Relaxed surfaces of BaHfN2 (P4/nmm)

Miller indices refer to the conventional cell with roughly a = 4.1 Å, c = 8.3 Å. A slab's termination, or an adsorbate's site, needn't be the most stable one. Unless it was free, the lattice is the bulk crystal's, which may come from another functional.

A (212) slab (14 Ba, 14 Hf and 28 N atoms), relaxed in PBEsol:
56
Lattice="9.1816 0 0 1.8363 9.0827 0 0 0 27.8215" pbc="T T F"
Hf 7.523 1.17 8.01
Ba 6.876 7.635 8.122
N 5.818 2.084 8.417
N 9.289 8.414 8.709
N 7.104 5.436 9.341
N 8.49 2.206 9.368
Hf 4.115 1.886 9.643
Ba 3.106 8.571 9.724
Ba 9.674 5.852 9.804
Hf 6.849 3.537 9.858
N 2.319 2.804 10.144
N 5.83 9.035 10.162
N 3.102 6.138 10.928
N 5.046 3.112 11.011
Hf 9.665 2.499 11.146
Ba 6.875 0.201 11.327
Hf 3.174 4.238 11.521
Ba 5.898 6.587 11.48
N 7.793 3.528 11.794
N 0.509 0.66 11.919
N 8.764 6.728 12.4
N 1.372 3.886 12.647
Ba 3.19 0.941 13.01
Hf 5.965 3.247 12.953
Hf 8.731 4.905 13.181
Ba 2.27 7.276 13.199
N 4.124 4.272 13.481
N 5.935 1.416 13.702
N 5.083 7.495 14.12
N 6.894 4.638 14.341
Ba 8.748 1.635 14.623
Hf 2.287 4.006 14.641
Ba 7.828 7.97 14.812
Hf 5.053 5.663 14.868
N 9.645 5.024 15.174
N 2.254 2.182 15.422
N 10.509 8.25 15.902
N 3.225 5.382 16.028
Ba 5.12 2.323 16.341
Hf 7.844 4.673 16.301
Ba 4.142 8.709 16.494
Hf 1.352 6.411 16.676
N 5.972 5.798 16.811
N 7.916 2.772 16.893
N 8.699 6.106 17.678
N 7.024 8.958 17.659
Ba 1.344 3.058 18.017
Hf 4.169 5.373 17.964
Ba 7.912 0.339 18.097
Hf 6.903 7.025 18.179
N 3.914 3.475 18.48
N 2.528 6.704 18.454
N 1.729 0.497 19.112
N 5.199 6.826 19.405
Ba 4.142 1.276 19.699
Hf 3.495 7.74 19.811

A (313) slab (18 Ba, 18 Hf and 36 N atoms), relaxed in PBEsol:
72
Lattice="9.2665 0 0 -1.8195 12.8566 0 0 0 27.4493" pbc="T T F"
Ba 0.413 12.474 8.094
Hf 8.443 1.518 8.206
N 6.082 12.481 8.396
N 0.993 1.738 8.938
Ba 0.375 8.555 9.266
N 4.339 0.152 9.365
Hf 6.577 10.681 9.387
N 7.225 2.098 9.632
N 6.001 8.684 9.595
Hf 6.251 0.175 9.893
N -0.757 10.85 9.938
Ba 3.417 2.512 10.119
Ba 0.22 4.527 10.312
Hf 6.555 6.876 10.527
N 2.489 8.956 10.631
N 6.055 4.849 10.791
N 5.177 11.184 10.816
N -0.773 7.055 11.059
Hf 4.407 9.125 11.075
Ba 0.232 0.709 11.446
Ba 1.61 11.382 11.38
Hf 6.712 2.975 11.537
N 2.632 4.843 11.595
N 6.101 0.85 11.924
N 5.195 7.308 12.017
Hf 4.49 5.203 12.235
N 8.518 3.24 12.337
Ba 1.648 7.332 12.511
N 2.743 1.127 12.577
Ba 7.71 9.593 12.634
Hf 4.904 11.837 12.861
N 5.193 3.364 13.121
N 4.296 9.778 13.156
Hf 4.548 1.324 13.368
N 6.736 12.044 13.593
Ba 1.712 3.517 13.698
Ba 7.723 5.687 13.752
N 0.88 10.016 13.857
Hf 4.887 7.88 14.081
N 4.243 5.839 14.328
N 3.32 12.282 14.293
Hf 2.712 10.224 14.588
Ba -0.093 12.467 14.816
Ba 7.788 1.872 14.938
N 6.693 8.077 14.872
N 0.918 5.964 15.112
Hf 4.946 4.001 15.214
N 4.24 1.896 15.432
N 3.335 8.354 15.525
N 6.803 4.36 15.854
Hf 2.723 6.229 15.913
Ba -0.063 8.495 16.004
Ba 6.006 10.678 16.069
Hf 5.029 0.079 16.374
N 0.942 2.149 16.39
N 2.439 10.876 16.633
N 3.38 4.355 16.658
N 6.947 0.247 16.818
Hf 2.88 2.328 16.922
Ba -0.051 4.676 17.137
Ba 6.018 6.692 17.33
N -0.893 11.211 17.511
Hf 3.185 9.028 17.556
N 2.211 7.106 17.818
N 3.435 0.519 17.854
N 5.097 9.052 18.084
Hf 1.039 11.379 18.062
Ba 9.06 0.649 18.183
N -0.823 7.465 18.512
N 1.534 9.579 19.053
Hf 0.993 7.686 19.243
Ba 7.203 9.586 19.355

A (201) slab (12 Ba, 12 Hf and 24 N atoms), relaxed in PBEsol:
48
Lattice="4.1061 0 0 0 17.114 0 0 0 28.3624" pbc="T T F"
Ba 1.027 2.373 8.097
N 1.027 4.689 9.085
Hf 1.027 6.644 9.12
N 3.08 7.318 9.162
N 1.027 16.194 9.17
Hf 3.08 16.727 9.394
N 3.08 1.619 9.558
Ba 1.027 10.634 9.908
Ba 3.08 4.267 10.653
N 1.027 12.978 10.943
Hf 1.027 14.954 10.993
N 1.027 7.102 11.145
Hf 3.08 7.847 11.22
N 3.08 15.731 11.185
N 3.08 9.849 11.443
Ba 1.027 1.442 11.894
Ba 3.08 12.471 12.501
N 1.027 4.093 12.851
Hf 1.027 6.06 13.07
N 3.08 6.769 13.157
N 1.027 15.354 13.151
Hf 3.08 16.038 13.327
N 3.08 0.884 13.6
Ba 1.027 9.686 13.819
Ba 3.08 3.487 14.543
N 1.027 12.289 14.762
Hf 1.027 14.249 15.036
N 1.027 6.404 15.205
N 3.08 14.933 15.212
Hf 3.08 7.113 15.293
N 3.08 9.08 15.512
Ba 1.027 0.702 15.861
Ba 3.08 11.731 16.468
N 1.027 3.325 16.919
Hf 1.027 5.327 17.142
N 3.08 6.072 17.217
N 1.027 14.557 17.177
N 3.08 0.195 17.419
Hf 3.08 15.334 17.369
Ba 1.027 8.907 17.709
Ba 3.08 2.539 18.455
N 1.027 11.554 18.804
Hf 1.027 13.561 18.969
N 1.027 5.856 19.2
Hf 3.08 6.529 19.242
N 3.08 14.094 19.193
N 3.08 8.484 19.277
Ba 3.08 10.8 20.266
